Relaxed surfaces of Ba7In4Zn2Sn6Br2 (R3m)

Miller indices refer to the conventional cell with roughly a = 4.8 Å, c = 105.0 Å. A slab's termination, or an adsorbate's site, needn't be the most stable one. Unless it was free, the lattice is the bulk crystal's, which may come from another functional.

A (0001) slab (7 Ba, 2 Br, 4 In, 6 Sn and 2 Zn atoms), relaxed in r2SCAN+rVV10 with the first 13 atoms held:
21
Lattice="4.7853 0 0 -2.3927 4.1442 0 0 0 49.5783" pbc="T T F"
Ba 0 2.763 14.297
Sn 0 0 16.602
In 2.393 1.381 17.351
Ba 0 2.763 19.536
Sn 2.393 1.381 21.786
In 0 0 22.549
Ba 0 2.763 24.754
Sn 0 0 26.991
In 2.393 1.381 27.758
Ba 0 2.763 29.98
Sn 2.393 1.381 32.239
In 0 0 32.977
Ba 0 2.763 35.274
Br 0 0 7.829
Ba 0 2.763 9.432
Sn 2.393 1.381 11.887
Zn 0 0 11.957
Zn 2.393 1.381 37.636
Sn 0 0 37.69
Ba 0 2.763 40.15
Br 2.393 1.381 41.754
